Relaxed structures: Cmcm Hf3AlN(001) on P63mc GaN(11-20)

3 cells of Hf3AlN(001) on 2 of GaN(11-20), with [3-10] along [1-101]; the film is strained by +4.9% and −2.7% in the plane and −1.1% along its normal. The learned potential PET-MAD placed the film on the substrate, for up to three pairs of terminations. DFT then relaxed up to 6 Å on each side of the interface, with the rest of the substrate held and the rest of the film rigid, and the same atoms of each slab alone.

The interface (9 Al, 48 Ga, 27 Hf and 57 N atoms), relaxed in r2SCAN+rVV10:
141
Lattice="5.1828 5.512 0 -5.1828 5.512 0 0 0 44.8" pbc="T T F"
N 0.658 4.575 7.062
N -1.933 6.446 7.062
N 3.25 6.446 7.062
N 0.658 10.087 7.062
Ga -0.126 0.725 7.29
Ga -2.718 4.783 7.288
Ga 2.465 4.783 7.288
Ga -0.126 6.237 7.29
N 0.642 1.835 8.649
N -1.95 3.675 8.649
Ga -0.001 3.653 8.61
N 3.233 3.675 8.649
N 0.642 7.347 8.649
Ga -2.591 7.369 8.61
Ga 2.592 7.369 8.61
Ga -0.002 9.165 8.61
N 0.632 4.583 10.238
N -1.96 6.439 10.238
N 3.223 6.439 10.238
N 0.632 10.095 10.238
Ga -0.005 0.911 10.266
Ga -2.597 4.6 10.266
Ga 2.586 4.6 10.266
Ga -0.005 6.424 10.266
N 0.639 1.837 11.833
N -1.953 3.675 11.833
Ga 0 3.675 11.833
N 3.23 3.675 11.833
Ga -2.592 7.349 11.833
N 0.639 7.349 11.833
Ga 2.591 7.349 11.833
Ga 0 9.187 11.833
Ga 0 0.919 13.424
Ga -2.592 4.593 13.424
N 0.639 4.593 13.424
Ga 2.591 4.593 13.424
N -1.953 6.431 13.424
Ga 0 6.431 13.424
N 3.23 6.431 13.424
N 0.639 10.105 13.424
N 0.639 1.837 15.015
N -1.953 3.675 15.015
Ga 0 3.675 15.015
N 3.23 3.675 15.015
Ga -2.592 7.349 15.015
N 0.639 7.349 15.015
Ga 2.591 7.349 15.015
Ga 0 9.187 15.015
Ga 0 0.919 16.606
Ga -2.592 4.593 16.606
N 0.639 4.593 16.606
Ga 2.591 4.593 16.606
N -1.953 6.431 16.606
Ga 0 6.431 16.606
N 3.23 6.431 16.606
N 0.639 10.105 16.606
N 0.639 1.837 18.198
N -1.953 3.675 18.198
Ga 0 3.675 18.198
N 3.23 3.675 18.198
Ga -2.592 7.349 18.198
N 0.639 7.349 18.198
Ga 2.591 7.349 18.198
Ga 0 9.187 18.198
Ga 0.008 0.917 19.796
Ga -2.587 4.6 19.81
N 0.634 4.593 19.775
Ga 2.586 4.596 19.769
N -1.952 6.433 19.788
Ga -0.002 6.429 19.776
N 3.237 6.432 19.782
N 0.651 10.11 19.77
N 3.254 3.665 21.34
N 0.653 7.348 21.346
N 0.637 1.839 21.392
N -1.962 3.702 21.45
Ga -0.014 3.663 21.357
Ga -2.6 7.34 21.38
Ga 2.599 7.386 21.35
Ga 0.02 9.183 21.35
Ga 2.631 4.686 22.839
N 0.689 4.594 22.874
N -1.927 6.374 22.938
Ga -0.006 6.409 22.921
N 0.617 10.138 22.913
Ga 0.036 0.969 23.049
N 3.241 6.531 22.962
Ga -2.616 4.571 23.121
N 3.076 3.782 24.501
Ga -2.364 7.341 24.526
N 0.384 7.393 24.5
Ga 2.353 7.368 24.534
Ga -0.092 9.274 24.497
N 0.906 1.697 24.625
Ga 0.647 3.639 24.559
N -2.328 3.932 25.068
Hf 3.027 5.117 26.196
Hf -3.828 5.168 26.289
Hf -0.559 5.099 26.372
N -2.114 6.683 26.461
N -0.56 0.946 26.866
N 1.262 6.42 26.909
Hf -0.243 7.901 26.941
Hf 1.028 2.399 27.002
Hf -2.158 2.478 26.999
Al 3.02 3.703 28.778
Hf -2.218 6.11 28.826
Al 1.324 9.304 28.835
Al -0.552 3.802 28.866
Hf 1.286 5.927 28.942
Hf 4.722 5.955 28.94
Hf 1.245 2.443 30.64
Hf -0.439 7.95 30.647
Hf -2.2 2.421 30.66
N -0.467 1.014 31.083
N -2.194 6.526 31.083
N 1.261 6.526 31.083
Hf -3.922 5.111 31.486
Hf -0.467 5.111 31.486
Hf 2.988 5.111 31.486
Hf -0.466 1.54 33.264
Al -2.194 3.75 33.251
Al 1.261 3.75 33.251
Hf -2.193 7.051 33.264
Hf 1.262 7.051 33.264
Al -0.466 9.262 33.251
Hf -3.923 5.104 35.037
Hf -0.468 5.104 35.037
Hf 2.988 5.104 35.037
N -0.469 1.003 35.408
N -2.196 6.515 35.408
N 1.259 6.515 35.408
Hf -2.197 2.439 35.844
Hf 1.258 2.439 35.844
Hf -0.469 7.951 35.844
Hf -2.197 6.005 37.492
Hf 1.258 6.005 37.492
Hf 4.714 6.005 37.492
Al -0.467 3.708 37.768
Al 2.988 3.708 37.768
Al 1.26 9.22 37.768

The strained slab of Cmcm Hf3AlN(001) alone (9 Al, 27 Hf and 9 N atoms), relaxed in r2SCAN+rVV10:
45
Lattice="5.1828 5.512 0 -5.1828 5.512 0 0 0 25.6" pbc="T T F"
Hf -3.814 5.386 7.081
Hf -0.36 5.386 7.081
Hf 3.096 5.387 7.081
N -0.362 1.245 7.309
N -2.09 6.756 7.309
N 1.365 6.757 7.309
Hf -2.092 2.712 7.794
Hf 1.362 2.711 7.793
Hf -0.364 8.223 7.793
Hf -0.364 0.82 9.6
Al -3.819 4.085 9.567
Al -0.363 4.085 9.567
Al 3.092 4.084 9.567
Hf -2.091 6.332 9.6
Hf 1.365 6.332 9.6
Hf -2.091 2.763 11.377
Hf 1.364 2.762 11.377
Hf -0.363 8.274 11.377
N -0.363 1.342 11.787
N -2.091 6.854 11.787
N 1.364 6.854 11.787
Hf -3.819 5.439 12.19
Hf -0.364 5.439 12.19
Hf 3.092 5.439 12.19
Hf -0.362 1.867 13.968
Al -2.09 4.078 13.954
Al 1.365 4.078 13.954
Hf -2.09 7.38 13.968
Hf 1.365 7.38 13.968
Al -0.363 9.59 13.954
Hf -3.819 5.432 15.741
Hf -0.364 5.432 15.741
Hf 3.091 5.432 15.741
N -0.365 1.331 16.111
N -2.093 6.843 16.111
N 1.363 6.843 16.111
Hf -2.093 2.767 16.548
Hf 1.362 2.767 16.548
Hf -0.366 8.279 16.548
Hf -0.365 0.821 18.196
Hf -2.093 6.333 18.196
Hf 1.362 6.333 18.196
Al -0.364 4.036 18.472
Al 3.092 4.036 18.472
Al 1.364 9.548 18.472

The interface (9 Al, 48 Ga, 27 Hf and 57 N atoms), relaxed in r2SCAN+rVV10:
141
Lattice="5.1828 5.512 0 -5.1828 5.512 0 0 0 44.8" pbc="T T F"
N 0.658 4.575 7.061
N -1.933 6.446 7.061
N 3.25 6.446 7.061
N 0.658 10.087 7.061
Ga -0.126 0.725 7.289
Ga -2.718 4.783 7.287
Ga 2.465 4.783 7.287
Ga -0.126 6.237 7.289
N 0.642 1.835 8.648
N -1.95 3.675 8.648
Ga -0.001 3.653 8.609
N 3.233 3.675 8.648
N 0.642 7.347 8.648
Ga -2.591 7.369 8.609
Ga 2.592 7.369 8.609
Ga -0.002 9.165 8.609
N 0.632 4.583 10.237
N -1.96 6.439 10.237
N 3.223 6.439 10.237
N 0.632 10.095 10.237
Ga -0.005 0.911 10.265
Ga -2.597 4.6 10.265
Ga 2.586 4.6 10.265
Ga -0.005 6.424 10.265
N 0.639 1.837 11.832
N -1.953 3.675 11.832
Ga 0 3.675 11.832
N 3.23 3.675 11.832
Ga -2.592 7.349 11.832
N 0.639 7.349 11.832
Ga 2.591 7.349 11.832
Ga 0 9.187 11.832
Ga 0 0.919 13.423
Ga -2.592 4.593 13.423
N 0.639 4.593 13.423
Ga 2.591 4.593 13.423
N -1.953 6.431 13.423
Ga 0 6.431 13.423
N 3.23 6.431 13.423
N 0.639 10.105 13.423
N 0.639 1.837 15.014
N -1.953 3.675 15.014
Ga 0 3.675 15.014
N 3.23 3.675 15.014
Ga -2.592 7.349 15.014
N 0.639 7.349 15.014
Ga 2.591 7.349 15.014
Ga 0 9.187 15.014
Ga 0 0.919 16.605
Ga -2.592 4.593 16.605
N 0.639 4.593 16.605
Ga 2.591 4.593 16.605
N -1.953 6.431 16.605
Ga 0 6.431 16.605
N 3.23 6.431 16.605
N 0.639 10.105 16.605
N 0.639 1.837 18.197
N -1.953 3.675 18.197
Ga 0 3.675 18.197
N 3.23 3.675 18.197
Ga -2.592 7.349 18.197
N 0.639 7.349 18.197
Ga 2.591 7.349 18.197
Ga 0 9.187 18.197
Ga 0.002 0.92 19.794
Ga -2.594 4.58 19.794
N 0.636 4.591 19.792
Ga 2.59 4.58 19.785
N -1.954 6.413 19.763
Ga -0.004 6.426 19.782
N 3.236 6.411 19.767
N 0.64 10.11 19.781
Ga -2.597 7.324 21.341
Ga 2.593 7.32 21.345
N 0.637 1.856 21.397
N -1.963 3.635 21.372
N 3.237 3.64 21.357
Ga -0.021 3.684 21.383
N 0.646 7.35 21.358
Ga 0.007 9.187 21.369
N -1.916 6.3 22.838
Ga 2.573 4.532 22.95
N 3.232 6.362 22.915
N 0.641 10.141 22.937
Ga 0.006 0.947 23.001
Ga -2.572 4.471 23.03
N 0.644 4.63 22.962
Ga 0.016 6.478 22.974
Ga -2.47 7.09 24.431
N -1.799 3.519 24.542
N 3.043 3.529 24.521
Ga 2.525 7.27 24.452
N 0.566 7.556 24.497
Ga -0.209 9.404 24.526
Ga 0.186 3.748 24.593
N 0.687 1.698 24.709
Al -4.742 5.969 26.251
Hf 2.218 2.982 26.546
Hf -1.344 2.887 26.596
Al 2.593 5.891 26.57
Al -1.512 6.005 26.559
Hf 0.655 7.948 26.609
Hf 0.482 4.778 28.237
Hf -3.007 4.681 28.409
Hf 4.093 4.686 28.398
N 2.217 3.294 28.738
N -1.211 3.27 28.773
N 0.515 8.737 28.755
Hf 0.506 1.844 29.004
Hf -1.252 7.357 29.069
Hf 2.258 7.358 29.158
Hf -1.236 3.795 30.923
Hf 2.241 3.798 30.905
Al -2.968 6.037 30.919
Al 0.49 6.017 30.91
Al 3.99 6.021 30.926
Hf 0.512 9.26 30.951
Hf 0.505 1.849 32.72
Hf -1.223 7.361 32.72
Hf 2.232 7.361 32.72
N -1.223 3.264 33.122
N 2.232 3.263 33.122
N 0.505 8.775 33.122
Hf -2.951 4.684 33.511
Hf 0.504 4.684 33.511
Hf 3.959 4.684 33.511
Hf -1.221 2.737 35.284
Hf 2.234 2.737 35.284
Al -4.673 6.006 35.317
Al -1.218 6.006 35.317
Al 2.237 6.006 35.317
Hf 0.506 8.249 35.284
Hf -2.952 4.657 37.104
Hf 0.503 4.657 37.104
Hf 3.958 4.657 37.104
N -1.229 3.167 37.566
N 2.226 3.167 37.566
N 0.499 8.679 37.566
Hf 0.505 1.824 37.779
Hf -1.222 7.336 37.779
Hf 2.233 7.336 37.779

The strained slab of Cmcm Hf3AlN(001) alone (9 Al, 27 Hf and 9 N atoms), relaxed in r2SCAN+rVV10:
45
Lattice="5.1828 5.512 0 -5.1828 5.512 0 0 0 25.6" pbc="T T F"
Al -4.678 5.894 7.067
Al -1.223 5.893 7.067
Al 2.233 5.894 7.067
Hf -1.223 2.688 7.384
Hf 2.232 2.688 7.384
Hf 0.505 8.2 7.384
Hf -2.951 4.637 8.994
Hf 0.505 4.637 8.994
Hf 3.96 4.637 8.994
N -1.223 3.162 9.46
N 2.232 3.162 9.46
N 0.505 8.674 9.46
Hf 0.505 1.75 9.833
Hf -1.222 7.262 9.833
Hf 2.233 7.262 9.833
Hf -1.223 3.682 11.615
Hf 2.233 3.682 11.615
Al -2.95 5.915 11.629
Al 0.505 5.915 11.629
Al 3.96 5.915 11.629
Hf 0.505 9.194 11.615
Hf 0.505 1.757 13.415
Hf -1.222 7.269 13.415
Hf 2.233 7.269 13.415
N -1.223 3.171 13.817
N 2.233 3.171 13.817
N 0.505 8.683 13.817
Hf -2.95 4.591 14.205
Hf 0.505 4.591 14.205
Hf 3.96 4.591 14.205
Hf -1.221 2.645 15.979
Hf 2.234 2.645 15.979
Al -4.673 5.913 16.012
Al -1.218 5.913 16.012
Al 2.237 5.913 16.012
Hf 0.506 8.157 15.979
Hf -2.951 4.564 17.799
Hf 0.504 4.564 17.799
Hf 3.959 4.564 17.799
N -1.228 3.075 18.261
N 2.227 3.075 18.261
N 0.499 8.587 18.261
Hf 0.506 1.731 18.473
Hf -1.222 7.243 18.473
Hf 2.233 7.243 18.473
